Relaxed structures: VZn on amorphous Al2O3

The learned potential PET-MAD made the oxide and the electrode by melting and quenching. DFT then relaxed the atoms toward forces of 0.1 eV/Å.

A periodic stack of oxide and electrode (Al58O87V42Zn42), relaxed in r2SCAN:
229
Lattice="10.5 0 0 0 10.5 0 0 0 28.0996" pbc="T T T"
O 8.392 2.163 0.216
O 0.303 6.468 0.352
O 8.326 8.083 0.402
Al 1.085 2.806 0.515
O 8.534 5.577 0.545
O 5.9 6.463 0.452
Al 7.935 9.902 0.527
O 3.839 9.973 0.578
O 2.873 2.339 0.729
Al 4.187 1.113 0.78
Al 4.599 5.513 1.142
O 1.271 9.223 1.106
O 10.17 3.749 1.161
Al 6.95 7.516 1.338
O 0.455 1.266 1.491
O 2.992 6.142 1.466
O 6.468 9.141 1.584
Al 9.951 5.421 1.713
O 8.068 0.398 2.048
Al 8.674 2.094 1.972
O 5.334 1.197 2.121
O 7.33 3.219 2.554
O 5.296 4.788 2.55
Al 1.474 9.287 2.826
Al 6.425 10.365 2.831
O 0.63 6.011 2.934
O 6.913 6.798 2.962
Al 7.176 4.936 3.143
Al 2.318 6.298 3.065
Al 0.468 1.077 3.269
Al 5.939 2.373 3.274
O 8.913 5.29 3.319
O 2.157 0.291 3.496
O 9.674 2.279 3.453
O 10.373 9.826 3.551
O 2.226 7.948 3.741
O 2.844 4.959 4.065
O 5.58 9.223 4.134
O 6.7 1.062 4.238
Al 4.666 4.735 4.218
O 4.627 2.942 4.294
Al 6.126 7.54 4.335
Al 10.13 5.941 4.41
O 6.553 4.577 4.805
O 4.757 6.484 4.755
O 0.861 1.74 5.127
Al 10.003 2.856 5.087
O 10.418 7.504 5.23
Al 10.045 9.285 5.202
Al 2.085 0.523 5.277
O 0.281 4.498 5.33
Al 1.87 7.996 5.566
Al 2.068 4.684 5.677
Al 4.808 9.835 5.664
O 3.746 0.773 5.806
O 7.102 7.577 5.809
Al 7.306 1.077 5.896
O 8.486 2.538 5.936
O 1.196 9.605 5.897
Al 4.371 2.453 5.989
O 8.658 10.032 6.003
O 3.663 8.55 6.113
O 2.322 6.389 6.24
Al 7.198 3.771 6.277
O 3.213 3.657 6.424
Al 4.055 6.847 6.362
O 6.06 2.413 6.569
O 6.237 10.23 6.638
Al 7.482 9.002 6.884
Al 6.936 6.527 7.337
O 7.707 4.995 7.362
O 5.203 6.265 7.466
O 7.442 7.941 8.256
Zn 5.053 2.363 9.246
Zn 4.753 5.488 9.225
Zn 7.694 4.474 9.712
Zn 9.857 2.957 9.772
Zn 0.424 0.594 9.864
Zn 2.998 1.071 10.217
Zn 2.549 6.695 10.298
Zn 6.881 7.719 10.298
Zn 9.699 8.817 10.335
Zn 7.357 2.125 10.369
V 3.138 3.797 10.413
Zn 0.776 4.983 10.634
Zn 1.66 9.101 10.641
Zn 9.157 6.281 10.677
Zn 4.266 9.002 10.675
Zn 7.533 10.112 10.991
V 5.419 3.953 11.114
Zn 5.357 0.863 11.324
V 1.283 2.607 11.501
V 4.822 6.465 11.594
Zn 9.294 1.374 11.689
Zn 9.436 4.006 12.109
V 7.085 5.6 12.059
V 2.785 5.255 12.455
V 0.371 6.972 12.456
V 8.328 8.051 12.472
Zn 2.912 0.029 12.581
V 2.825 7.883 12.642
Zn 10.352 9.705 12.597
V 5.918 8.594 12.679
V 3.267 2.668 12.757
Zn 6.951 2.712 13.014
V 0.687 1.541 13.533
Zn 5.112 4.579 13.525
V 7.977 0.047 13.567
Zn 5.225 0.413 13.762
V 0.991 4.134 13.975
V 9.291 5.723 14.131
V 4.28 6.812 14.152
Zn 6.972 6.834 14.271
Zn 9.164 2.881 14.423
Zn 1.421 9.498 14.398
V 1.56 6.833 14.54
V 9.578 8.207 14.7
V 2.705 1.381 14.82
Zn 5.068 2.615 14.881
V 3.738 8.888 15.04
V 2.828 4.472 15.058
V 6.931 9.288 15.09
V 7.077 4.425 15.25
V 10.056 0.435 15.516
V 7.446 1.351 15.512
Zn 4.922 0.464 16.174
V 0.812 2.569 16.259
V 4.749 4.776 16.268
Zn 5.633 7.218 16.299
V 0.351 5.598 16.387
V 8.498 6.715 16.431
V 2.912 6.959 16.549
V 0.617 8.314 16.62
V 2.281 0.028 16.718
V 8.808 4.022 16.751
Zn 3.599 2.517 16.954
V 6.424 2.686 17.205
Zn 8.795 9.351 17.161
V 8.77 1.582 17.741
Zn 2.508 4.528 17.71
Zn 4.526 8.946 17.712
V 6.738 5.306 17.788
Zn 6.623 10.475 17.842
V 0.318 0.568 17.882
V 10.473 3.821 18.341
Zn 6.987 7.937 18.275
Zn 4.464 6.361 18.492
V 9.058 6.098 18.614
Zn 2.206 8.81 18.583
Zn 4.178 0.806 18.672
Zn 1.32 6.392 18.705
Zn 2.004 2.221 18.893
V 4.982 3.648 19.134
V 7.879 3.718 19.352
V 6.344 1.916 19.611
Zn 8.498 10.347 19.634
Zn 9.85 2.064 20.074
Al 6.605 5.835 20.212
O 1.694 5.789 20.729
O 9.354 7.06 20.714
O 4.311 3.977 21.022
O 7.591 4.623 21.116
O 6.475 7.214 21.346
O 7.779 9.55 21.366
O 6.104 1.711 21.494
Al 0.269 6.409 21.533
Al 3.053 5.093 21.591
Al 8.153 7.856 21.733
Al 8.957 3.8 21.906
Al 6.576 0.087 22.131
Al 5.204 3.059 22.292
O 3.684 6.692 22.391
Al 5.138 7.789 22.369
O 10.19 4.985 22.514
O 4.945 9.609 22.473
O 0.898 7.479 22.827
O 2.394 4.167 23.035
O 4.235 1.941 23.392
O 8.533 3.013 23.352
O 8.63 7.454 23.434
O 5.548 4.279 23.453
Al 4.042 0.133 23.656
O 7.063 0.466 23.695
Al 0.783 4.541 23.826
Al 2.413 6.91 23.764
O 5.949 7.353 23.862
O 2.326 0.576 24.075
Al 2.567 2.533 24.075
Al 7.849 1.833 24.339
Al 5.373 5.709 24.334
Al 10.229 7.381 24.34
O 0.876 2.943 24.554
O 1.027 6.056 24.731
O 2.799 8.481 24.653
Al 7.52 7.359 24.903
O 10.482 9.137 24.905
O 3.757 6.134 24.954
Al 1.627 9.782 25.074
O 4.811 0.18 25.267
O 9.201 1.152 25.324
Al 4.934 1.933 25.518
O 7.581 9.053 25.549
O 6.644 2.288 25.586
O 3.43 2.865 25.638
O 6.588 5.91 25.674
Al 9.116 9.939 25.789
Al 10.274 2.486 25.857
O 9.148 7.016 25.871
Al 3.781 7.589 25.911
Al 6.04 9.719 26.171
O 9.502 3.919 26.372
O 5.146 8.32 26.545
O 1.716 9.98 26.822
O 0.679 1.809 27.198
Al 6.121 5.297 27.21
O 2.673 7.411 27.29
O 6.815 0.216 27.438
Al 6.82 2.076 27.395
Al 3.416 3.329 27.372
O 4.936 2.019 27.461
O 9.463 10.07 27.547
O 6.923 3.873 27.648
O 4.437 4.758 27.648
Al 9.289 6.89 27.611
O 1.883 4.275 27.706
Al 8.715 3.901 27.892
Al 1.923 5.99 28.033
Al 2.596 9.042 28.036
Al 0.523 0.198 28.079

A periodic stack of oxide and electrode (Al58O87V42Zn42), relaxed in r2SCAN:
229
Lattice="10.5 0 0 0 10.5 0 0 0 27.8607" pbc="T T T"
O 7.368 2.421 0.248
O 2.509 1.557 0.265
O 6.985 7.503 0.53
Al 8.464 1.108 0.771
O 2.35 9.585 0.832
Al 2.276 7.761 0.935
Al 0.476 9.8 0.98
O 5.311 3.517 1.11
O 4.214 7.784 1.133
O 0.449 3.052 1.18
Al 7.095 4.12 1.153
Al 1.583 4.567 1.324
Al 2.569 0.628 1.736
O 0.561 8.133 1.709
O 2.284 6.247 1.895
O 10.467 5.234 1.989
O 6.713 5.518 2.309
Al 7.298 7.163 2.303
O 8.809 0.543 2.351
Al 9.827 3.645 2.39
O 0.972 0.372 2.469
Al 4.307 3.19 2.532
O 8.088 3.568 2.486
O 2.757 3.975 2.578
O 3.835 1.408 2.828
Al 0.119 6.796 2.757
Al 4.472 7.887 2.88
O 8.87 7.233 3.134
O 6.194 8.298 3.143
Al 10.088 0.862 3.49
Al 2.652 5.443 3.64
O 3.727 9.273 3.75
O 10.144 2.634 3.803
O 5.236 3.769 3.948
Al 7.107 4.501 3.89
O 4.109 6.492 3.964
Al 4.275 0.437 4.239
O 1.172 6.31 4.164
O 9.029 5.043 4.638
O 6.009 0.341 4.698
Al 6.429 9.104 4.762
O 6.843 6.114 4.859
Al 8.545 6.779 4.917
O 9.961 0.149 5.101
O 7.478 3.094 5.066
Al 9.237 3.398 5.159
O 2.706 4.113 5.153
Al 5.234 6.508 5.423
O 7.921 8.574 5.382
Al 4.411 3.797 5.581
Al 3.442 8.903 5.607
O 5.141 8.266 5.728
O 3.437 0.185 5.806
Al 6.671 1.709 5.817
O 9.977 7.477 5.816
Al 1.05 6.71 5.898
Al 9.48 9.174 5.979
O 2.296 7.846 6.193
O 4.979 2.255 6.291
O 10.343 2.747 6.376
Al 1.471 3.615 6.425
O 4.856 5.214 6.501
O 7.944 1.167 6.816
O 0.905 5.228 6.821
Al 9.69 1.119 6.954
Al 3.679 1.285 7.275
O 2.381 2.485 7.407
O 9.944 9.901 7.498
Zn 4.842 5.39 8.568
Zn 0.532 5.274 8.754
Zn 7.296 7.682 9.252
Zn 4.64 8.234 9.266
V 10.48 10.221 9.334
V 1.363 1.339 9.362
Zn 2.827 3.936 9.441
Zn 7.204 3.973 9.501
Zn 3.953 0.294 9.552
Zn 8.286 1.146 9.787
Zn 2.174 9.009 9.844
Zn 9.714 3.438 9.947
Zn 10.42 7.522 9.887
V 2.774 6.49 9.991
Zn 6.33 9.848 9.975
Zn 5.943 1.792 10.395
V 8.436 5.878 10.735
Zn 5.635 6.468 10.784
V 8.742 9.196 10.847
Zn 5.255 4.09 10.988
Zn 0.461 5.494 11.205
Zn 3.643 2.247 11.335
V 10.215 1.297 11.454
Zn 1.456 3.193 11.481
V 3.066 5.668 11.63
V 2.031 0.248 11.777
V 7.878 2.868 11.924
V 3.814 8.377 11.873
V 4.831 0.007 12.063
V 1.294 7.845 12.125
V 7.395 0.21 12.224
V 6.844 8.247 12.213
V 9.568 3.775 12.634
V 9.174 6.98 12.559
V 7.169 5.248 12.749
V 10.352 9.77 12.669
V 5.685 2.827 13.304
Zn 4.952 6.5 13.352
V 3.498 3.998 13.477
V 1.264 1.68 13.619
V 1.242 4.829 13.705
Zn 9.105 1.334 13.824
V 2.556 7.009 13.98
V 5.301 9.22 14.006
V 2.354 9.514 14.046
Zn 3.758 1.214 14.061
V 8.222 9.129 14.155
V 0.121 7.677 14.417
V 6.516 0.835 14.507
Zn 9.16 5.45 14.611
V 7.547 3.311 14.674
V 7.074 6.938 14.701
Zn 10.269 3.251 15.146
V 5.677 4.815 15.249
Zn 0.006 10.202 15.169
V 2.467 3.199 15.572
V 3.276 5.435 15.712
V 4.362 7.781 15.743
V 5.087 2.466 15.891
V 0.869 5.63 15.987
V 1.744 8.351 16.177
Zn 1.854 0.643 16.29
V 6.621 8.682 16.3
V 4.381 10.373 16.259
Zn 8.867 1.638 16.445
Zn 8.942 7.122 16.66
Zn 8.957 9.641 16.925
V 8.522 4.449 16.974
Zn 6.75 0.609 17.233
V 6.151 6.319 17.247
Zn 0.418 2.813 17.448
V 7.034 3.522 17.433
Zn 4.41 4.211 17.651
Zn 2.8 2.05 18.015
Zn 3.347 6.694 18.003
Zn 2.014 4.561 18.129
Zn 0.715 7.039 18.206
Zn 4.907 8.615 18.197
Zn 5.088 1.842 18.497
Zn 2.344 9.408 18.496
Zn 7.456 8.362 18.753
Zn 10.146 4.548 19.198
Zn 7.994 5.804 19.193
Zn 5.422 5.487 19.495
Al 3.598 0.695 20.512
O 2.364 9.927 20.605
O 5.029 1.988 20.69
O 7.911 8.75 20.665
O 7.859 1.083 20.874
O 10.362 3.491 21.07
O 10.28 0.757 21.194
O 4.984 4.649 21.228
O 2.624 2.062 21.329
Al 9.227 2.172 21.38
Al 8.886 10.029 21.356
Al 6.218 0.989 21.521
Al 7.755 7.136 21.485
O 5.005 10.139 21.455
Al 4.034 3.208 21.616
Al 1.036 10.132 21.684
Al 1.385 3.212 21.903
O 5.868 7.259 21.915
O 10.353 8.867 21.997
O 2.599 4.445 22.267
O 7.521 5.24 22.361
Al 5.811 5.565 22.414
Al 5.011 8.702 22.47
O 8.735 2.597 23.074
O 8.526 10.188 23.103
O 6.421 1.497 23.165
O 8.293 7.53 23.212
O 4.323 2.995 23.446
Al 8.471 4.319 23.493
O 3.538 8.623 23.546
O 1.402 10.492 23.453
O 0.978 2.79 23.629
Al 9.571 8.721 23.626
Al 3.504 4.523 23.773
Al 8.037 1.128 24.032
O 5.021 5.464 24.021
O 5.915 8.982 24.006
Al 2.025 9.081 24.33
O 9.892 4.952 24.352
Al 0.733 1.272 24.489
Al 5.396 2.007 24.542
Al 7.276 8.038 24.574
O 0.57 8.137 24.646
Al 0.797 4.06 24.857
Al 4.462 9.411 25.011
O 4.31 0.711 25.08
O 9.626 0.848 25.1
O 7.576 4.339 25.051
O 2.366 4.936 25.061
O 8.608 8.885 25.364
O 6.884 1.115 25.475
Al 5.948 5.098 25.571
O 6.867 6.763 25.763
O 1.692 1.585 25.91
O 2.813 9.505 25.858
O 5.326 3.37 25.972
Al 9.049 4.641 26.108
O 10.431 3.516 26.345
Al 0.375 7.599 26.361
O 5.422 8.98 26.535
Al 9.298 10.196 26.469
Al 3.163 0.724 26.586
O 9.59 6.398 26.616
Al 2.896 5.556 26.7
Al 6.311 0.03 26.76
O 4.64 6.038 26.761
O 1.923 7.036 27.105
Al 7.953 6.696 27.175
O 10.452 9.053 27.234
O 4.969 0.936 27.517
Al 0.923 2.334 27.476
Al 5.655 2.544 27.522
O 2.247 4.272 27.616
O 7.797 4.959 27.566
Al 5.293 7.54 27.593
O 7.841 10.295 27.578
O 10.129 0.884 27.83

A periodic stack of oxide and electrode (Al58O87V42Zn42), relaxed in r2SCAN:
229
Lattice="10.5 0 0 0 10.5 0 0 0 27.9371" pbc="T T T"
O 8.579 8.66 0.075
O 0.701 0.847 0.31
O 6.244 0.233 0.367
O 8.415 2.084 0.541
O 5.978 7.635 0.458
Al 6.636 6.051 0.631
Al 9.619 7.36 0.77
Al 6.86 9.085 0.751
Al 9.933 1.612 1.241
Al 2.271 1.544 1.296
Al 3.559 6.13 1.28
O 5.153 5.178 1.372
Al 2.171 8.847 1.413
O 8.201 6.523 1.597
O 0.641 7.833 1.714
Al 7.246 1.104 1.779
O 3.255 2.898 1.985
O 6.154 2.365 2.236
O 3.381 7.75 2.22
O 2.434 10.464 2.218
Al 4.935 3.548 2.295
O 0.753 2.226 2.385
O 2.308 5.345 2.359
O 7.119 9.765 2.426
O 9.014 1.005 2.658
Al 1.222 6.6 2.984
O 10.19 5.825 3.333
Al 8.448 6.164 3.269
Al 2.526 3.745 3.428
Al 10.298 1.466 3.763
O 4.271 4.256 3.825
O 8.069 4.568 3.935
Al 2.449 0.327 3.969
Al 3.759 7.901 4.062
Al 7.058 9.075 4.054
O 8.249 7.645 4.217
O 5.622 8.037 4.228
O 2.807 2 4.404
O 1.879 7.488 4.352
O 0.74 0.155 4.544
Al 10.046 4.518 4.554
O 1.373 4.413 4.716
O 3.517 9.628 4.664
O 9.946 2.738 4.875
Al 4.514 4.919 5.421
O 4.019 6.632 5.415
O 7.171 10.27 5.436
O 5.548 2.409 5.527
Al 7.598 4.404 5.668
Al 3.86 2.239 5.844
O 6.153 5.399 5.909
O 9.122 5.468 5.934
Al 5.668 7.27 5.915
Al 8.799 7.255 5.934
O 10.239 8.244 6.045
Al 1.413 7.476 6.095
Al 6.806 1.445 6.195
Al 0.392 9.918 6.196
O 3.43 3.897 6.405
O 8.01 2.816 6.474
Al 1.726 4.442 6.53
Al 3.604 9.713 6.487
O 7.274 7.776 6.619
Al 9.797 2.403 6.672
O 1.949 9.092 6.701
O 5.022 8.751 6.844
O 3.46 0.9 6.894
O 10.077 0.712 6.987
O 1.484 6.065 7.032
Al 6.698 9.411 7.247
O 0.615 3.348 7.306
O 6.361 0.63 7.678
Zn 3.091 1.039 8.882
Zn 10.488 0.746 9.245
Zn 10.214 8.119 9.312
Zn 1.235 3.145 9.517
Zn 8.346 9.513 9.486
V 6.29 0.534 9.646
Zn 8.307 6.47 9.581
V 0.673 5.739 9.731
Zn 1.881 9.397 9.689
Zn 3.737 7.633 9.802
Zn 5.691 5.743 9.925
Zn 6.256 8.266 9.942
Zn 3.296 5.092 10.262
Zn 6.484 3.389 10.378
Zn 8.993 4.12 10.377
V 8.244 1.39 10.676
Zn 4.164 2.523 10.679
V 4.453 10.116 10.803
V 1.397 6.943 10.863
V 1.98 1.087 11.176
V 10.19 9.912 11.384
V 10.294 2.205 11.564
Zn 9.218 7.461 11.768
V 2.146 3.68 12.022
V 2.775 8.976 12.042
V 7.368 9.58 11.961
Zn 6.079 1.321 12.073
V 7.112 5.739 12.099
V 5.009 7.322 12.091
V 0.078 5.038 12.367
V 4.95 4.52 12.536
V 7.735 3.513 12.615
Zn 2.816 6.126 12.972
V 3.499 1.113 13.08
V 8.745 1.132 13.114
V 5.146 9.476 13.227
V 1.017 10.445 13.322
Zn 0.828 7.619 13.424
V 9.267 9.182 13.705
V 1.413 2.492 13.761
V 8.86 5.952 13.891
V 7.104 7.731 13.909
Zn 5.78 2.46 14.099
Zn 9.636 3.393 14.13
V 3.129 9.019 14.417
V 7.019 0.19 14.482
V 3.754 3.924 14.536
V 4.934 6.538 14.477
V 1.091 5.004 14.653
V 6.718 4.685 14.891
V 4.371 0.617 15.348
V 2.005 1 15.483
V 9.716 0.668 15.571
V 10.01 7.103 15.591
V 7.885 2.433 15.693
Zn 5.639 8.842 15.749
V 0.708 9.311 15.671
Zn 8.266 8.905 15.939
Zn 2.575 6.806 16.034
Zn 0.36 2.97 16.295
Zn 9.059 4.776 16.256
V 2.898 3.92 16.439
V 7.008 6.562 16.35
V 5.405 2.524 16.693
V 5.019 5.278 16.818
V 7.289 0.611 16.919
Zn 2.853 9.442 17.151
Zn 0.836 5.393 17.451
V 7.084 3.758 17.655
Zn 4.679 7.695 17.701
Zn 0.89 0.696 17.803
Zn 3.245 1.544 17.84
Zn 0.932 7.876 17.856
Zn 9.461 9.66 17.885
Zn 5.048 10.208 17.863
Zn 9.011 6.66 18.049
Zn 9.145 1.992 18.08
Zn 7.148 8.655 18.192
Zn 1.421 3.072 18.594
Zn 3.056 6.113 18.689
Zn 4.274 3.791 18.816
Zn 9.534 4.268 18.852
Zn 6.093 1.653 18.987
Zn 6.412 6.03 18.964
Al 8.527 10.008 20.406
O 7.073 0.706 20.764
Al 8.296 2.279 20.82
O 2.958 6.809 20.816
O 10.263 9.117 20.765
O 6.694 6.158 20.99
O 9.45 0.907 21.095
O 3.828 4.08 21.144
O 5.109 8.928 21.245
O 2.402 10.017 21.19
O 4.633 1.468 21.255
O 6.932 3.461 21.264
O 1.348 1.85 21.43
Al 0.543 0.073 21.472
O 9.434 6.179 21.495
Al 3.284 8.45 21.472
Al 2.943 1.151 21.634
Al 5.232 3.174 21.645
O 9.329 3.554 21.627
Al 8.004 4.995 21.626
O 7.916 8.688 21.586
Al 5.7 0.08 21.691
Al 6.413 7.741 21.667
Al 9.542 7.891 21.743
Al 2.846 5.383 21.889
Al 0.47 3.215 22.169
O 1.151 4.867 22.398
Al 10.137 5.811 23.215
O 3.19 8.121 23.167
O 10.349 7.628 23.346
O 0.575 10.255 23.274
O 3.027 1.299 23.424
O 5.315 3.037 23.417
O 8.155 5.403 23.422
O 6.081 7.508 23.416
O 5.57 0.152 23.45
O 3.701 5.516 23.494
O 0.472 2.606 23.848
Al 4.365 7.137 24.029
Al 1.447 1.013 24.181
Al 4.585 1.588 24.264
Al 4.655 4.335 24.446
Al 7.073 6.368 24.418
Al 0.813 8.737 24.401
O 10.384 5.25 24.94
Al 5.651 9.664 24.978
O 5.64 5.616 25.08
O 3.821 3.049 25.329
O 2.054 9.878 25.253
Al 0.205 3.487 25.37
O 1.69 7.358 25.493
O 4.495 8.309 25.452
O 8.262 6.942 25.647
O 7.209 9.464 25.617
O 4.839 0.57 25.748
O 1.265 1.631 25.905
O 10.219 9.352 25.898
Al 2.889 8.5 26.151
Al 8.588 8.671 26.18
O 9.165 3.566 26.267
Al 9.066 5.454 26.331
Al 2.612 2.704 26.496
O 1.547 4.133 26.512
Al 1.427 5.987 26.638
Al 1.039 10.411 26.722
O 6.145 2.701 26.983
Al 5.208 1.306 27.305
Al 7.728 3.228 27.291
O 7.614 5.026 27.495
O 10.273 6.26 27.453
O 2.23 9.256 27.65
O 3.37 1.673 27.741
O 2.801 6.441 27.683

A periodic stack of oxide and electrode (Al58O87V42Zn42), relaxed in r2SCAN:
229
Lattice="10.5 0 0 0 10.5 0 0 0 27.9553" pbc="T T T"
O 7.709 2.883 0.128
O 8.05 0.186 0.227
Al 4.659 4.953 0.44
Al 7.473 6.798 0.618
O 5.091 3.191 0.681
O 5.716 6.272 0.754
O 2.942 5.09 0.91
O 4.294 0.545 1.141
O 3.587 8.269 1.07
Al 1.964 7.326 1.175
O 0.469 6.144 1.251
Al 2.707 9.934 1.284
Al 0.52 1.862 1.356
Al 6.649 2.965 1.612
O 6.824 8.318 1.589
O 1.351 3.277 1.847
Al 8.256 0.419 1.93
Al 5.126 7.77 1.942
O 1.3 8.87 1.926
O 1.856 0.87 2.022
O 8.284 6.491 2.205
O 6.712 1.28 2.338
O 9.559 1.602 2.347
Al 1.929 4.867 2.475
O 9.075 9.514 2.541
Al 5.123 0.525 2.72
Al 9.911 6.055 2.695
O 6.598 4.192 2.78
O 2.414 6.591 2.828
Al 8.035 8.14 2.908
Al 2.441 2.246 3.131
O 5.019 9.307 3.077
Al 0.272 8.964 3.38
O 3.111 3.904 3.479
O 5.037 6.669 3.515
O 4.01 1.456 3.738
O 0.398 4.959 3.656
O 9.774 7.504 3.789
Al 10.027 1.3 4.033
Al 6.309 5.359 4.05
O 1.096 2.063 4.334
Al 3.203 7.016 4.354
O 7.327 8.334 4.541
O 0.083 10.215 4.586
Al 5.655 8.933 4.707
O 8.523 1.045 4.915
O 1.694 8.212 4.852
O 7.71 5.802 5.012
Al 3.652 4.217 5.139
O 5.749 0.119 5.268
O 5.375 4.532 5.406
Al 0.787 4.985 5.397
O 2.563 5.607 5.407
Al 8.716 7.164 5.354
O 4.157 8.245 5.442
Al 4.303 1.334 5.569
O 3.155 2.781 5.982
Al 2.759 9.171 6.019
O 2.819 0.394 6.051
Al 7.121 1.188 6.091
Al 1.562 1.918 6.076
O 10.311 6.254 6.085
Al 9.407 10.335 6.094
Al 0.585 7.792 6.3
O 9.496 8.556 6.288
O 0.528 3.536 6.39
O 5.622 2.123 6.53
O 7.957 2.944 6.644
Al 6.332 3.753 6.808
O 0.033 1.136 6.877
O 7.98 0.073 7.168
Al 9.621 2.773 7.294
O 1.783 8.53 7.34
Zn 7.777 9.781 8.93
Zn 4.957 2.194 8.998
Zn 5.026 4.914 8.998
Zn 0.163 0.497 9.265
Zn 0.353 4.035 9.282
V 1.692 8.554 9.289
Zn 5.223 9.985 9.354
Zn 7.027 3.743 9.635
Zn 3.011 0.711 9.708
Zn 0 6.511 9.747
Zn 5.417 7.308 9.709
Zn 2.929 3.568 9.771
Zn 7.964 7 9.847
Zn 9.135 2.396 9.949
Zn 3.014 6.324 9.852
Zn 9.667 8.828 10.339
Zn 6.824 1.126 10.405
V 3.408 8.749 10.746
Zn 1.185 2.202 10.922
Zn 9.105 4.861 11.092
V 6.831 8.885 11.299
V 1.3 10.044 11.309
V 1.339 5.017 11.433
V 6.628 5.595 11.561
Zn 4.023 4.894 11.699
V 1.236 7.642 11.71
V 9.106 0.507 11.816
Zn 4.902 2.518 11.761
V 4.828 10.32 11.896
V 7.534 3.003 12.116
V 4.74 7.328 12.293
V 9.066 7.14 12.378
Zn 2.849 1.252 12.451
Zn 10.116 3.057 12.551
V 6.71 0.864 13.031
V 10.175 9.345 13.131
V 5.899 4.25 13.445
Zn 2.584 6.38 13.415
V 2.444 3.625 13.45
V 0.222 5.444 13.504
V 2.679 9.216 13.539
V 6.869 6.848 13.556
V 7.8 9.287 13.598
V 0.748 0.915 13.744
V 8.251 4.565 13.925
V 5.307 9.077 13.89
V 4.571 1.198 14.287
V 8.79 1.498 14.3
V 0.603 7.56 14.512
V 4.599 6.103 14.811
Zn 0.206 3.263 14.981
V 6.754 2.533 15.133
V 8.505 7.339 15.055
Zn 4.41 3.581 15.449
V 2.437 1.837 15.503
V 2.203 4.875 15.509
V 1.404 9.65 15.521
Zn 9.32 9.801 15.652
V 6.714 10.394 15.703
V 4.055 9.775 15.947
V 6.879 5.281 15.951
Zn 9.975 5.446 15.975
V 2.844 7.471 16.017
Zn 5.953 7.859 16.115
Zn 0.028 1.395 16.552
V 8.414 3.338 16.578
V 4.814 1.392 16.866
V 4.266 5.644 17.035
Zn 10.453 7.649 17.039
V 7.857 1.177 17.076
V 2.477 0.156 17.418
V 2.817 3.056 17.479
Zn 8.046 8.659 17.605
Zn 5.95 3.532 17.682
Zn 0.29 3.791 17.755
Zn 1.748 5.811 17.87
Zn 5.892 9.946 18.127
Zn 10.35 9.91 18.102
Zn 8.826 5.771 18.208
Zn 6.426 6.613 18.247
Zn 4.273 8.049 18.187
Zn 1.85 8.377 18.399
Zn 0.944 1.686 18.999
Zn 4.019 1.099 19.214
O 9.461 5.904 20.179
O 0.243 0.719 20.797
O 3.069 0.483 20.966
Al 10.294 7.194 21.124
Al 1.506 10.06 21.194
Al 9.05 4.661 21.345
O 1.329 8.244 21.268
O 7.856 1.654 21.457
O 10.189 3.313 21.643
Al 9.541 1.587 21.701
O 7.358 4.318 21.683
O 4.958 2.827 21.873
O 0.932 5.896 22.006
O 9.143 8.15 21.975
Al 3.539 1.744 22.05
Al 6.71 2.719 22.138
O 6.33 7.165 22.19
O 2.582 3.233 22.333
Al 1.085 4.133 22.416
Al 2.18 7.143 22.56
O 3.494 5.831 22.727
O 3.652 8.268 22.804
Al 7.641 8.289 22.817
Al 4.158 4.173 22.856
O 9.063 5.518 22.937
Al 7.254 5.729 22.932
O 1.613 10.291 23.065
Al 4.86 6.957 23.212
O 9.506 0.973 23.438
O 7.079 9.766 23.434
O 4.038 0.832 23.546
O 5.722 5.004 23.504
Al 3.239 9.75 23.609
O 6.619 2.034 23.905
Al 7.804 0.666 24.051
O 0.659 4.389 24.107
Al 10.362 6.061 24.098
Al 0.464 0.435 24.248
O 7.662 7.099 24.21
O 1.232 7.349 24.165
O 4.25 3.462 24.554
Al 4.979 1.867 24.654
O 5.096 6.812 25.041
O 1.002 1.86 25.228
Al 5.074 4.961 25.295
O 3.122 9.157 25.264
Al 0.227 3.468 25.521
O 9.828 6.147 25.715
Al 6.806 6.957 25.694
Al 1.503 8.319 25.704
O 0.619 9.91 25.681
O 8.024 0.425 25.819
O 9.061 3.088 26.013
O 6.708 5.102 26.124
O 4.66 1.175 26.27
Al 4.095 9.895 26.543
Al 1.367 0.901 26.728
O 4.016 4.757 26.73
O 5.649 9.282 26.715
Al 8.063 4.266 26.928
O 0.854 4.425 26.905
O 7.657 7.814 27.021
Al 7.309 9.608 26.974
Al 8.67 1.566 27.113
O 1.357 7.376 27.235
Al 10.473 6.03 27.343
O 2.556 2.359 27.44
Al 2.461 4.127 27.43
O 2.553 10.26 27.461
O 10.446 1.405 27.71
Al 4.186 1.835 27.881
O 8.715 5.542 27.91
